Relaxed point defects in OAl2Si34C35 (Pmm2)

Each is one defect in a periodic cell, named by the atoms that it adds and removes. Nearby atoms may have rearranged, and its site needn't be the most stable one. Unless it was free, the lattice is the bulk crystal's, which may come from another functional.

O in place of one Si atom (Al2C35O2Si33, charge -1, atomic moments summing to 0.5 μB), loosely relaxed in r2SCAN:
72
Lattice="0 0 8.731 9.2519 0 0 0 9.2594 0" pbc="T T T"
C 6.117 3.105 0.018
C 9.244 6.139 0.005
C 3.081 6.173 0.008
C 6.162 6.188 0.002
O 0.018 8.899 0.08
Si 1.481 3.02 1.037
Si 4.631 0.003 1.068
Si 4.591 3.09 1.104
Si 7.651 3.086 1.11
Si 1.532 6.156 1.107
Si 4.626 6.187 1.098
Si 7.7 6.176 1.114
Al 1.54 9.206 1.084
Al 7.73 9.242 1.074
C 1.499 4.588 2.139
C 4.622 1.542 2.184
C 1.5 1.571 2.193
C 7.721 1.595 2.207
C 4.61 4.642 2.186
C 7.696 4.63 2.181
C 1.539 7.624 2.241
C 4.638 7.728 2.194
C 7.721 7.654 2.237
Si 3.059 1.539 3.252
Si 6.185 1.557 3.271
Si 9.242 1.566 3.279
Si 3.057 4.618 3.253
Si 6.159 4.645 3.277
Si 9.237 4.629 3.274
Si 0 7.696 3.289
Si 3.079 7.695 3.27
Si 6.196 7.729 3.289
C 3.088 3.093 4.344
C 3.1 9.244 4.346
C 0.011 0.012 4.378
C 6.21 0.037 4.407
C 6.164 3.104 4.368
C 9.247 3.107 4.387
C 3.075 6.153 4.369
C 6.157 6.184 4.38
C 9.247 6.163 4.393
Si 1.545 3.101 5.447
Si 4.621 3.096 5.447
Si 1.555 9.247 5.444
Si 4.638 0.007 5.452
Si 7.775 0.062 5.526
Si 7.706 3.153 5.457
Si 1.536 6.166 5.465
Si 4.615 6.164 5.456
Si 7.703 6.205 5.462
C 1.756 1.543 6.397
C 4.648 1.562 6.522
C 7.68 4.679 6.547
C 4.625 7.703 6.525
C 1.535 4.628 6.557
C 4.611 4.629 6.555
C 1.536 7.718 6.569
C 7.73 7.753 6.584
C 7.731 1.696 6.66
Si 3.111 1.528 7.637
Si 9.223 4.641 7.611
Si 3.1 7.721 7.64
Si 6.154 7.74 7.641
Si 6.137 1.564 7.667
O 8.894 1.885 7.659
Si 3.071 4.626 7.65
Si 6.147 4.644 7.651
Si 0.009 7.657 7.653
C 9.104 3.066 8.622
C 6.133 0.013 8.679
C 3.057 3.074 8.727
C 3.129 9.254 8.679

O in place of one Si atom (Al2C35O2Si33, charge -3, atomic moments summing to 0.6 μB), loosely relaxed in r2SCAN:
72
Lattice="0 0 8.731 9.2519 0 0 0 9.2594 0" pbc="T T T"
C 6.143 3.11 0.006
C 0.018 3.303 0.149
O 0.082 8.871 0.097
Al 7.754 0.065 0.951
Si 4.617 9.257 1.048
Si 1.552 3.085 1.104
Si 4.618 3.093 1.083
Si 7.71 3.098 1.082
Si 1.556 6.174 1.111
Si 4.638 6.183 1.085
Si 7.722 6.192 1.107
Al 1.562 9.234 1.089
C 4.629 1.543 2.17
C 1.53 1.593 2.211
C 7.737 1.607 2.191
C 1.562 4.641 2.196
C 4.633 4.644 2.182
C 7.707 4.652 2.193
C 1.558 7.641 2.241
C 4.635 7.716 2.177
C 7.732 7.695 2.196
Si 6.196 1.55 3.246
Si 3.075 1.548 3.269
Si 0.002 1.571 3.274
Si 0.008 4.636 3.28
Si 3.093 4.637 3.279
Si 6.18 4.641 3.277
Si 0.008 7.712 3.27
Si 3.089 7.707 3.277
Si 6.2 7.727 3.25
C 3.097 3.11 4.349
C 3.092 9.245 4.347
C 0.01 0.002 4.354
C 6.182 0.008 4.354
C 0.008 3.113 4.378
C 6.174 3.094 4.359
C 0.009 6.173 4.392
C 3.104 6.169 4.38
C 6.178 6.184 4.378
Si 4.626 0.025 5.451
Si 7.733 0.013 5.452
Si 1.538 0.062 5.481
Si 1.545 3.043 5.487
Si 4.623 3.076 5.452
Si 7.722 3.097 5.463
Si 1.556 6.173 5.465
Si 4.636 6.171 5.458
Si 7.726 6.179 5.473
C 1.6 1.551 6.483
C 4.601 1.562 6.546
C 7.585 1.552 6.506
C 1.558 4.632 6.545
C 4.635 4.629 6.547
C 4.635 7.707 6.517
C 7.716 4.636 6.56
C 1.55 7.727 6.551
C 7.736 7.738 6.577
Si 3.024 1.538 7.592
Si 6.15 1.545 7.643
Si 0.021 4.621 7.641
Si 3.087 4.623 7.642
Si 6.169 4.628 7.647
Si 0.036 7.673 7.641
Si 3.103 7.737 7.632
Si 6.154 7.737 7.637
O 8.173 1.522 7.827
C 3.12 0.005 8.671
C 3.082 3.086 8.73
C 0.015 6.166 8.727
C 3.096 6.177 8.724
C 6.178 6.18 8.723
C 6.088 9.245 8.671

C in place of one Al atom (AlC36OSi34, charge +1), loosely relaxed in r2SCAN:
72
Lattice="0 0 8.731 9.2519 0 0 0 9.2594 0" pbc="T T T"
C 9.25 3.042 0.003
C 3.098 3.099 0.007
C -0.001 6.217 0.003
C 3.099 6.161 0.007
C 2.902 0 0.207
Si 4.652 -0.001 1.134
Al 7.677 0 1.064
Si 1.565 3.037 1.061
Si 4.642 3.094 1.097
Si 7.707 3.084 1.109
Si 1.566 6.222 1.061
Si 4.643 6.165 1.097
Si 7.707 6.175 1.109
C 1.946 0 1.38
C 1.6 1.323 2.073
C 1.605 7.937 2.076
C 4.651 1.549 2.191
C 7.744 1.588 2.2
C 1.541 4.63 2.163
C 4.628 4.63 2.192
C 7.712 4.629 2.181
C 4.652 7.711 2.192
C 7.745 7.671 2.199
Si 0.016 1.494 3.25
Si 0.018 7.766 3.25
Si 3.137 1.518 3.291
Si 6.205 1.548 3.278
Si 0.006 4.63 3.262
Si 3.078 4.63 3.262
Si 6.17 4.63 3.282
Si 3.138 7.739 3.292
Si 6.206 7.712 3.278
C 0.031 3.067 4.341
C 3.067 3.076 4.349
C 0.032 6.193 4.341
C 0.001 0 4.381
C 3.09 -0.001 4.385
C 6.161 0 4.37
C 6.16 3.084 4.376
C 3.068 6.183 4.35
C 6.16 6.176 4.376
Si 7.696 0 5.448
Si 7.714 3.083 5.436
Si 7.715 6.177 5.436
Si 1.539 0 5.463
Si 4.622 0 5.481
Si 1.54 3.084 5.459
Si 4.612 3.078 5.464
Si 1.541 6.175 5.46
Si 4.612 6.181 5.464
C 7.681 1.545 6.537
C 4.621 4.63 6.54
C 7.728 4.63 6.534
C 7.681 7.715 6.538
C 1.521 1.523 6.576
C 4.575 1.536 6.574
C 1.551 4.63 6.551
C 1.522 7.737 6.577
C 4.575 7.724 6.574
Si 6.128 1.545 7.641
Si 9.208 1.554 7.584
Si 0.008 4.63 7.634
Si 3.093 4.629 7.637
Si 6.175 4.629 7.633
Si 6.128 7.714 7.64
Si 9.209 7.706 7.584
Si 3.039 1.546 7.707
Si 3.039 7.714 7.708
O 9.062 0 8.455
C 6.061 0 8.671
C 6.172 3.089 8.729
C 6.172 6.17 8.729

Al in place of one O atom (Al3C35Si34, charge +1), loosely relaxed in r2SCAN:
72
Lattice="0 0 8.731 9.2519 0 0 0 9.2594 0" pbc="T T T"
C 3.083 3.086 0.003
C 6.171 3.094 0.005
C 0.012 3.187 0.04
C 0.015 6.063 0.042
C 3.085 6.174 0.004
C 6.173 6.167 0.005
Si 4.603 0.002 1.081
Si 1.553 3.106 1.12
Si 4.62 3.094 1.09
Si 7.717 3.103 1.111
Si 1.555 6.148 1.122
Si 4.62 6.168 1.089
Si 7.717 6.15 1.114
Al 1.524 9.255 1.061
Al 7.49 9.249 1.459
C 4.627 1.543 2.168
C 1.51 1.601 2.199
C 1.555 4.628 2.202
C 4.635 4.632 2.175
C 7.709 4.627 2.193
C 1.51 7.654 2.201
C 4.628 7.718 2.169
C 7.711 1.663 2.28
C 7.709 7.585 2.289
Si 3.061 1.546 3.255
Si 0.016 1.587 3.292
Si 6.143 1.594 3.296
Si 0.007 4.63 3.281
Si 3.094 4.631 3.264
Si 6.168 4.63 3.271
Si 0.017 7.672 3.294
Si 3.061 7.714 3.257
Si 6.142 7.663 3.301
C 0.013 0.001 4.346
C 6.146 0 4.336
C 3.098 3.098 4.344
C 3.095 6.166 4.349
C 3.072 0 4.354
C 0.009 3.106 4.398
C 6.152 3.114 4.385
C 6.152 6.149 4.392
C 0.01 6.155 4.401
Si 7.707 0.003 5.331
Si 4.61 0.001 5.439
Si 1.569 3.115 5.436
Si 4.613 3.112 5.446
Si 7.709 3.115 5.441
Si 1.565 6.149 5.442
Si 7.714 6.15 5.447
Si 1.54 0.002 5.457
Si 4.613 6.148 5.45
C 7.694 1.542 6.516
C 1.588 1.576 6.514
C 4.617 1.562 6.509
C 1.58 7.693 6.527
C 4.618 7.7 6.512
C 7.707 7.729 6.528
C 1.556 4.63 6.554
C 4.618 4.629 6.562
C 7.71 4.631 6.562
Si 3.102 1.554 7.627
Si 6.097 1.625 7.603
Si 0.121 1.787 7.631
Si 0.012 4.625 7.639
Si 6.164 4.63 7.64
Si 6.1 7.64 7.607
Si 3.103 7.708 7.63
Si 3.084 4.63 7.651
Si 0.121 7.475 7.661
Al 8.053 0.008 7.85
C 3.138 0.002 8.649
C 6.206 0.002 8.642

Al in place of one O atom (Al3C35Si34, charge +3), relaxed in r2SCAN:
72
Lattice="0 0 8.731 9.2519 0 0 0 9.2594 0" pbc="T T T"
C 0.011 3.119 0.035
C 3.088 3.087 0.006
C 6.163 3.1 0.012
C 0.009 6.144 0.031
C 3.088 6.173 0.006
C 6.162 6.159 0.012
Si 4.596 -0.001 1.103
Si 1.571 3.102 1.122
Si 4.617 3.097 1.104
Si 7.697 3.103 1.114
Si 1.571 6.16 1.121
Si 4.617 6.163 1.104
Si 7.696 6.157 1.114
Al 1.648 0.004 1.17
Al 7.444 0 1.484
C 4.631 1.545 2.178
C 1.521 1.62 2.219
C 1.55 4.631 2.188
C 4.634 4.63 2.191
C 7.715 4.63 2.182
C 1.52 7.643 2.216
C 4.63 7.713 2.18
C 7.713 1.671 2.276
C 7.712 7.589 2.277
Si 0.016 1.586 3.286
Si 3.077 1.553 3.273
Si 6.144 1.593 3.301
Si 0.007 4.631 3.271
Si 3.09 4.63 3.266
Si 6.175 4.63 3.273
Si 0.015 7.675 3.286
Si 3.076 7.707 3.273
Si 6.143 7.666 3.303
C 0.02 0.001 4.339
C 6.153 0 4.345
C 3.086 0 4.355
C 0.01 3.104 4.398
C 3.101 3.099 4.354
C 6.16 3.105 4.394
C 0.01 6.158 4.396
C 3.098 6.162 4.357
C 6.159 6.155 4.398
Si 7.718 0 5.306
Si 1.555 0.001 5.425
Si 4.615 0 5.445
Si 1.573 3.126 5.424
Si 7.714 3.136 5.43
Si 1.572 6.132 5.424
Si 7.713 6.121 5.429
Si 4.615 3.115 5.454
Si 4.614 6.144 5.455
C 1.596 1.553 6.513
C 4.613 1.563 6.51
C 1.592 7.709 6.515
C 4.612 7.697 6.511
C 7.717 1.53 6.554
C 1.559 4.63 6.56
C 4.619 4.629 6.563
C 7.707 4.629 6.573
C 7.719 7.728 6.554
Si 0.123 1.831 7.505
Si 0.117 7.427 7.5
Si 3.112 1.556 7.642
Si 6.057 1.64 7.627
Si 0.012 4.63 7.623
Si 6.152 4.629 7.646
Si 6.057 7.618 7.628
Si 3.111 7.704 7.643
Si 3.093 4.63 7.657
Al 7.909 0.001 7.804
C 3.146 0.001 8.655
C 6.162 9.258 8.654

Al in place of one O atom (Al3C35Si34, charge -1), loosely relaxed in r2SCAN:
72
Lattice="0 0 8.731 9.2519 0 0 0 9.2594 0" pbc="T T T"
C 3.082 3.08 0.003
C 6.174 3.089 0.007
C 0.02 3.166 0.014
C 0.024 6.099 0.011
C 3.082 6.177 0.004
C 6.176 6.176 0.008
Al 1.28 9.258 0.977
Si 4.58 0.002 1.063
Si 1.542 3.092 1.116
Si 4.623 3.085 1.087
Si 7.725 3.086 1.111
Si 1.541 6.168 1.115
Si 4.623 6.175 1.086
Si 7.727 6.182 1.111
Al 7.634 9.255 1.464
C 4.616 1.543 2.17
C 1.497 1.597 2.198
C 1.552 4.63 2.189
C 4.642 4.628 2.159
C 7.715 4.631 2.175
C 1.492 7.663 2.204
C 4.615 7.719 2.169
C 7.677 1.69 2.331
C 7.675 7.571 2.342
Si 3.045 1.543 3.236
Si 3.103 4.629 3.243
Si 3.044 7.719 3.238
Si 0 1.59 3.295
Si 6.136 1.588 3.307
Si 0.003 4.631 3.275
Si 6.172 4.631 3.27
Si 0.001 7.67 3.301
Si 6.135 7.672 3.311
C 3.078 0.002 4.342
C 3.107 3.105 4.329
C 3.109 6.152 4.323
C 0.006 0.001 4.363
C 6.148 0.001 4.363
C 0.007 3.113 4.401
C 6.141 3.12 4.398
C 0.005 6.145 4.403
C 6.139 6.142 4.395
Si 4.609 0.003 5.447
Si 7.713 0.002 5.391
Si 1.581 3.123 5.417
Si 1.582 6.133 5.414
Si 1.55 9.258 5.448
Si 4.611 3.111 5.457
Si 7.706 3.103 5.458
Si 4.611 6.15 5.455
Si 7.703 6.155 5.462
C 7.699 1.535 6.544
C 1.633 1.601 6.458
C 4.624 1.561 6.524
C 1.562 4.628 6.549
C 1.637 7.655 6.453
C 4.623 7.702 6.523
C 7.696 7.716 6.543
C 4.614 4.632 6.574
C 7.705 4.628 6.567
Si 3.096 1.536 7.628
Si 6.116 1.589 7.626
Si 0.173 1.751 7.577
Si 0.011 4.631 7.641
Si 0.174 7.512 7.566
Si 3.094 7.721 7.629
Si 6.122 7.67 7.622
Si 3.081 4.629 7.659
Si 6.165 4.631 7.651
Al 8.213 9.256 8.019
C 6.169 0.009 8.667
C 3.054 9.255 8.669

Al in place of one O atom (Al3C35Si34, charge +2, atomic moments summing to 0.5 μB), loosely relaxed in r2SCAN:
72
Lattice="0 0 8.731 9.2519 0 0 0 9.2594 0" pbc="T T T"
C 3.086 3.087 0.004
C 6.167 3.097 0.008
C 0.012 3.154 0.037
C 0.012 6.106 0.035
C 3.086 6.174 0.004
C 6.167 6.163 0.008
Al 1.599 0.001 1.128
Si 4.6 0 1.092
Si 1.562 3.106 1.121
Si 4.618 3.095 1.097
Si 7.708 3.105 1.112
Si 1.561 6.154 1.12
Si 4.618 6.165 1.096
Si 7.707 6.153 1.112
Al 7.46 9.257 1.473
C 4.629 1.543 2.174
C 1.515 1.613 2.21
C 1.552 4.63 2.196
C 4.635 4.63 2.182
C 7.712 4.629 2.187
C 1.515 7.647 2.209
C 4.629 7.715 2.175
C 7.713 1.668 2.277
C 7.711 7.588 2.28
Si 0.016 1.588 3.291
Si 3.069 1.551 3.266
Si 6.144 1.595 3.298
Si 0.006 4.63 3.277
Si 3.092 4.63 3.264
Si 6.172 4.63 3.271
Si 0.015 7.672 3.291
Si 3.069 7.709 3.266
Si 6.144 7.663 3.301
C 0.016 0.001 4.342
C 6.15 0 4.339
C 3.099 3.098 4.35
C 3.078 0 4.355
C 0.011 3.105 4.4
C 6.156 3.109 4.389
C 0.01 6.156 4.399
C 3.097 6.163 4.352
C 6.156 6.151 4.393
Si 7.712 0 5.318
Si 1.546 0.001 5.443
Si 4.612 0 5.441
Si 1.572 3.12 5.432
Si 7.712 3.125 5.437
Si 1.57 6.141 5.434
Si 7.713 6.135 5.438
Si 4.615 3.115 5.45
Si 4.614 6.146 5.452
C 7.705 1.536 6.535
C 1.591 1.564 6.516
C 4.615 1.562 6.509
C 1.587 7.699 6.519
C 4.614 7.699 6.509
C 7.709 7.725 6.538
C 1.557 4.63 6.558
C 4.619 4.629 6.563
C 7.71 4.629 6.568
Si 3.108 1.555 7.634
Si 6.077 1.633 7.614
Si 0.118 1.802 7.572
Si 0.013 4.63 7.635
Si 6.159 4.63 7.642
Si 0.115 7.46 7.576
Si 6.078 7.628 7.615
Si 3.107 7.706 7.635
Si 3.089 4.63 7.654
Al 7.979 0.004 7.825
C 6.184 0 8.647
C 3.143 0.001 8.652

Al in place of one O atom (Al3C35Si34, charge -2, atomic moments summing to 0.4 μB), loosely relaxed in r2SCAN:
72
Lattice="0 0 8.731 9.2519 0 0 0 9.2594 0" pbc="T T T"
C 3.072 3.076 -0.001
C 6.174 3.077 -0.001
C 0 6.115 0
C 3.073 6.186 -0.001
C 6.176 6.188 0
Si 4.62 0.002 1.054
Si 1.534 3.083 1.105
Si 4.623 3.078 1.075
Si 7.714 3.085 1.105
Si 1.534 6.18 1.106
Si 4.623 6.186 1.075
Si 7.716 6.181 1.106
Al 7.426 0 1.404
Al 1.774 9.258 1.352
C 4.623 4.631 2.138
C 4.625 1.549 2.179
C 1.542 4.632 2.173
C 7.706 4.632 2.171
C 4.625 7.714 2.179
C 1.569 1.673 2.304
C 7.679 1.682 2.317
C 1.566 7.59 2.31
C 7.677 7.581 2.322
Si 3.099 4.631 3.245
Si 6.148 4.631 3.244
Si 3.098 1.585 3.303
Si 6.146 1.593 3.312
Si 9.251 1.583 3.296
Si 9.25 4.633 3.262
Si 3.099 7.678 3.307
Si 6.144 7.671 3.315
Si 9.25 7.681 3.3
C 3.095 0.002 4.36
C 6.153 0.002 4.362
C 9.249 0.003 4.361
C 3.125 3.134 4.369
C 6.12 3.139 4.371
C 9.25 3.124 4.384
C 3.125 6.128 4.367
C 6.121 6.124 4.371
C 9.249 6.14 4.388
Si 1.543 0.002 5.438
Si 7.703 0.003 5.441
Si 1.57 3.127 5.418
Si 7.677 3.128 5.419
Si 1.57 6.135 5.419
Si 7.677 6.136 5.424
Si 4.624 0.002 5.46
Si 4.623 3.12 5.481
Si 4.623 6.143 5.479
C 1.597 1.598 6.449
C 7.648 1.601 6.45
C 4.623 1.562 6.53
C 1.598 7.667 6.452
C 4.624 7.701 6.529
C 7.65 7.663 6.457
C 1.552 4.631 6.555
C 4.624 4.632 6.598
C 7.697 4.631 6.554
Si 0.001 1.775 7.437
Si 0.005 7.491 7.442
Si 3.078 1.54 7.622
Si 6.167 1.543 7.62
Si 9.249 4.633 7.646
Si 3.08 7.722 7.622
Si 6.169 7.722 7.622
Si 3.075 4.632 7.66
Si 6.173 4.632 7.659
C 3.139 -0.001 8.666
C 6.106 0.004 8.667
Al 9.196 0.006 8.707
C 9.25 3.15 8.729

Al in place of one C atom (Al3C34OSi34, charge -1), relaxed in r2SCAN:
72
Lattice="0 0 8.731 9.2519 0 0 0 9.2594 0" pbc="T T T"
C 3.077 6.172 0.003
C 6.173 6.173 0.003
C 9.251 6.247 0.011
Al 9.249 3.072 0.068
Al 1.587 0.024 1.118
Si 4.625 0.012 1.054
Al 7.664 0.023 1.119
Si 4.625 3.086 1.092
Si 1.551 6.176 1.115
Si 4.626 6.172 1.086
Si 7.7 6.176 1.115
Si 1.787 3.092 1.304
Si 7.463 3.091 1.306
C 4.625 7.724 2.143
C 4.626 1.538 2.189
C 4.626 4.638 2.19
C 1.528 7.668 2.212
C 7.723 7.667 2.211
C 1.574 1.556 2.322
C 7.677 1.554 2.324
C 1.59 4.691 2.264
C 7.663 4.691 2.267
Si 3.095 7.714 3.246
Si 6.156 7.714 3.245
Si 3.108 1.526 3.32
Si 6.144 1.525 3.321
Si 0 1.562 3.305
Si 0 4.643 3.291
Si 3.111 4.664 3.312
Si 6.142 4.664 3.314
Si 0 7.7 3.265
C 0 3.107 4.392
C 3.106 3.1 4.38
C 6.147 3.099 4.382
C 0 6.181 4.384
C 3.123 6.209 4.37
C 6.129 6.209 4.37
C -0.001 9.243 4.359
C 3.12 9.223 4.365
C 6.132 9.223 4.364
Si 1.553 3.099 5.443
Si 7.699 3.099 5.446
Si 1.576 6.19 5.415
Si 7.677 6.19 5.417
Si 1.568 9.231 5.398
Si 7.683 9.23 5.4
Si 4.626 3.102 5.473
Si 4.626 6.189 5.477
Si 4.626 9.239 5.473
C 1.589 1.49 6.464
C 7.662 1.487 6.469
C 4.626 1.557 6.525
C 1.602 4.676 6.478
C 7.651 4.675 6.483
C 1.549 7.719 6.54
C 7.702 7.719 6.541
C 4.626 4.641 6.561
C 4.626 7.703 6.563
Si 0.002 1.392 7.416
Si 0.003 4.823 7.451
Si 3.097 1.543 7.63
Si 6.154 1.543 7.63
Si 3.086 4.631 7.647
Si 6.165 4.631 7.648
Si -0.001 7.635 7.561
Si 3.094 7.722 7.646
Si 6.157 7.722 7.646
O 0.001 9.137 8.554
C 3.118 0.011 8.668
C 6.133 0.011 8.668
C 3.146 3.085 8.728
C 6.104 3.087 8.729

Si in place of one O atom (Al2C35Si35, charge +2), loosely relaxed in r2SCAN:
72
Lattice="0 0 8.731 9.2519 0 0 0 9.2594 0" pbc="T T T"
C 9.236 3.079 0.003
C 0.019 6.032 0.045
C 3.088 6.174 0
C 6.176 6.181 0
Si 4.615 0.01 1.106
Si 1.538 3.078 1.091
Si 4.616 3.1 1.078
Si 7.699 3.096 1.098
Si 1.569 6.13 1.121
Si 7.709 6.146 1.115
Si 4.622 6.174 1.083
Al 1.665 9.231 1.177
Al 7.403 9.244 1.561
C 1.509 1.601 2.204
C 4.63 1.553 2.168
C 1.547 4.609 2.181
C 4.627 4.645 2.166
C 7.707 4.625 2.182
C 1.52 7.622 2.218
C 4.641 7.719 2.175
C 7.706 1.676 2.283
C 7.708 7.566 2.306
Si 3.063 1.548 3.266
Si 0.01 1.593 3.292
Si 6.133 1.62 3.306
Si 0.008 4.634 3.265
Si 3.085 4.621 3.255
Si 6.16 4.651 3.255
Si 0.014 7.68 3.303
Si 3.073 7.701 3.274
Si 6.143 7.667 3.324
C 0.004 0.009 4.347
C 6.147 0.014 4.335
C 3.084 3.093 4.349
C 0.004 3.126 4.38
C 6.121 3.155 4.353
C 0.019 6.165 4.404
C 3.102 6.156 4.356
C 6.163 6.168 4.415
C 3.069 9.254 4.354
Si 1.531 0.001 5.447
Si 4.608 0.01 5.437
Si 7.702 0.082 5.354
Si 1.553 3.107 5.434
Si 4.603 3.12 5.444
Si 7.676 3.185 5.379
Si 1.574 6.132 5.44
Si 7.734 6.164 5.449
Si 4.619 6.148 5.462
C 7.631 1.655 6.406
C 1.543 1.55 6.524
C 4.599 1.565 6.506
C 1.587 7.697 6.54
C 4.63 7.708 6.512
C 1.553 4.619 6.557
C 4.615 4.631 6.564
C 7.708 4.665 6.559
C 7.744 7.827 6.584
Si 9.204 1.735 7.476
Si 3.084 1.558 7.623
Si 6.127 1.644 7.552
Si 0.007 4.576 7.634
Si 6.159 4.639 7.638
Si 0.141 7.38 7.612
Si 3.124 7.702 7.635
Si 6.11 7.656 7.607
Si 3.084 4.625 7.651
Si 8.202 9.118 8.085
C 6.297 0.019 8.601
C 3.177 0 8.652
C 3.075 3.083 8.728
C 6.164 3.096 8.724

Si in place of one O atom (Al2C35Si35, charge +4), relaxed in r2SCAN:
72
Lattice="0 0 8.731 9.2519 0 0 0 9.2594 0" pbc="T T T"
C 9.248 3.109 0.009
C 9.248 6.207 0.021
Si 4.621 0.029 1.046
Si 9.246 7.819 1.015
Si 1.563 3.103 1.089
Si 4.622 3.1 1.08
Si 7.681 3.101 1.089
Si 1.669 6.058 1.093
Si 7.576 6.056 1.094
Si 4.623 6.178 1.086
Al 1.812 0.163 1.188
Al 7.423 0.158 1.194
C 4.622 7.741 2.149
C 4.622 1.56 2.169
C 1.542 4.624 2.185
C 4.623 4.642 2.172
C 7.704 4.622 2.185
C 1.458 7.663 2.162
C 7.787 7.659 2.165
C 1.523 1.675 2.255
C 7.72 1.673 2.254
Si 3.094 1.597 3.286
Si 6.15 1.598 3.286
Si 9.247 1.601 3.291
Si 3.095 4.636 3.267
Si 6.15 4.636 3.268
Si 9.249 4.632 3.27
Si 3.117 7.741 3.284
Si 6.127 7.741 3.285
Si 9.248 7.698 3.448
C 3.071 0.025 4.338
C 6.174 0.026 4.336
C 3.073 6.193 4.331
C 6.17 6.192 4.336
C 9.248 0.031 4.37
C 3.093 3.124 4.371
C 6.153 3.124 4.373
C 9.249 3.125 4.389
C 9.249 6.149 4.402
Si 1.549 0.032 5.43
Si 4.622 0.018 5.439
Si 7.695 0.032 5.429
Si 1.549 3.14 5.428
Si 7.697 3.141 5.43
Si 1.564 6.159 5.438
Si 4.623 6.189 5.435
Si 7.682 6.159 5.44
Si 4.622 3.123 5.45
C 1.554 1.556 6.535
C 4.622 1.581 6.495
C 7.691 1.554 6.537
C 4.623 4.657 6.53
C 1.566 7.739 6.516
C 4.622 7.716 6.502
C 7.677 7.742 6.517
C 1.551 4.658 6.559
C 7.695 4.657 6.561
Si 9.249 1.825 7.432
Si 9.248 7.596 7.399
Si 3.117 1.576 7.609
Si 6.127 1.575 7.609
Si 3.105 4.633 7.627
Si 6.141 4.632 7.627
Si 9.249 4.63 7.587
Si 3.113 7.731 7.612
Si 6.131 7.731 7.612
C 3.151 0.018 8.621
C 6.092 0.017 8.619
C 3.085 3.099 8.718
C 6.16 3.098 8.717
C 3.104 6.186 8.707
C 6.141 6.186 8.707

Si in place of one O atom (Al2C35Si35, charge -2), relaxed in r2SCAN:
72
Lattice="0 0 8.731 9.2519 0 0 0 9.2594 0" pbc="T T T"
C 3.073 3.077 0.001
C 6.169 3.079 0.001
C 3.074 6.185 0
C 6.17 6.187 0
Si 4.623 0.002 1.044
Si 1.535 3.077 1.108
Si 4.622 3.076 1.081
Si 7.708 3.078 1.108
Si 1.536 6.186 1.108
Si 4.622 6.188 1.081
Si 7.709 6.187 1.108
Al 1.776 0.001 1.286
Al 7.47 0.002 1.286
C 4.622 4.632 2.148
C 4.622 1.546 2.184
C 1.54 4.632 2.172
C 7.706 4.632 2.171
C 4.622 7.718 2.183
C 1.565 1.659 2.298
C 7.68 1.659 2.299
C 1.565 7.604 2.299
C 7.679 7.604 2.3
Si 6.152 4.631 3.25
Si 3.092 1.581 3.302
Si 6.152 1.581 3.303
Si 9.248 1.575 3.291
Si 3.093 4.632 3.251
Si 9.248 4.633 3.265
Si 3.093 7.682 3.303
Si 6.152 7.682 3.303
Si 9.248 7.689 3.292
C 3.092 0.002 4.363
C 6.153 0.002 4.364
C 9.247 0.002 4.363
C 3.117 3.13 4.372
C 6.128 3.13 4.371
C 9.248 3.12 4.384
C 3.117 6.133 4.372
C 6.127 6.133 4.371
C 9.248 6.145 4.386
Si 1.541 0.002 5.439
Si 7.703 0.003 5.44
Si 1.565 3.119 5.426
Si 7.68 3.119 5.427
Si 1.565 6.144 5.427
Si 7.68 6.144 5.428
Si 4.622 0.002 5.459
Si 4.623 3.116 5.475
Si 4.623 6.147 5.475
C 1.579 1.589 6.47
C 4.621 1.565 6.525
C 7.662 1.591 6.472
C 1.581 7.675 6.47
C 4.622 7.698 6.524
C 7.664 7.674 6.474
C 1.547 4.632 6.555
C 4.623 4.631 6.591
C 7.698 4.632 6.555
Si 9.247 1.72 7.485
Si 9.25 7.545 7.485
Si 3.084 1.533 7.628
Si 6.158 1.534 7.627
Si 9.248 4.632 7.65
Si 3.085 7.729 7.628
Si 6.16 7.731 7.627
Si 3.074 4.631 7.659
Si 6.17 4.632 7.659
C 3.175 -0.001 8.665
C 6.071 0.004 8.665
Si 9.249 0.003 8.727
C 9.247 3.133 8.73
C 9.249 6.132 8.73

Si in place of one O atom (Al2C35Si35, charge +3, atomic moments summing to 0.4 μB), loosely relaxed in r2SCAN:
72
Lattice="0 0 8.731 9.2519 0 0 0 9.2594 0" pbc="T T T"
C 9.248 3.129 0.019
C 9.248 6.138 0.024
Si 4.622 0.035 1.046
Si 9.247 7.818 0.959
Al 1.741 0.207 1.134
Al 7.5 0.208 1.133
Si 1.554 3.112 1.095
Si 4.622 3.102 1.079
Si 7.69 3.112 1.095
Si 1.653 6.052 1.089
Si 7.592 6.051 1.089
Si 4.622 6.18 1.083
C 1.451 7.675 2.139
C 4.622 7.745 2.145
C 7.794 7.672 2.141
C 4.622 1.563 2.171
C 1.544 4.628 2.196
C 4.624 4.645 2.17
C 7.701 4.628 2.197
C 1.53 1.685 2.265
C 7.714 1.686 2.266
Si 3.09 1.601 3.285
Si 6.154 1.601 3.284
Si 9.248 1.608 3.296
Si 3.096 4.637 3.269
Si 6.15 4.636 3.271
Si 9.249 4.631 3.279
Si 3.108 7.751 3.267
Si 6.138 7.751 3.267
Si 9.249 7.703 3.423
C 3.066 0.027 4.339
C 6.178 0.027 4.337
C 3.072 6.199 4.325
C 6.172 6.2 4.329
C 9.248 0.03 4.368
C 3.092 3.126 4.374
C 6.153 3.127 4.377
C 9.249 3.126 4.398
C 9.249 6.156 4.396
Si 1.543 0.034 5.443
Si 4.622 0.02 5.435
Si 7.701 0.034 5.442
Si 1.546 3.122 5.444
Si 4.622 3.125 5.448
Si 7.7 3.122 5.445
Si 1.562 6.16 5.438
Si 4.623 6.197 5.43
Si 7.684 6.16 5.439
C 1.545 1.559 6.542
C 4.622 1.583 6.494
C 7.699 1.558 6.541
C 4.622 4.661 6.528
C 1.562 7.728 6.518
C 4.621 7.721 6.505
C 7.68 7.73 6.517
C 1.549 4.652 6.554
C 7.696 4.652 6.556
Si 9.246 7.561 7.428
Si 3.109 1.575 7.601
Si 6.135 1.574 7.601
Si 9.248 1.711 7.564
Si 3.1 4.635 7.623
Si 6.145 4.634 7.623
Si 9.249 4.6 7.595
Si 3.106 7.734 7.615
Si 6.137 7.734 7.614
C 3.147 0.023 8.625
C 6.096 0.022 8.623
C 3.083 3.101 8.718
C 6.162 3.1 8.718
C 3.1 6.185 8.708
C 6.145 6.185 8.708
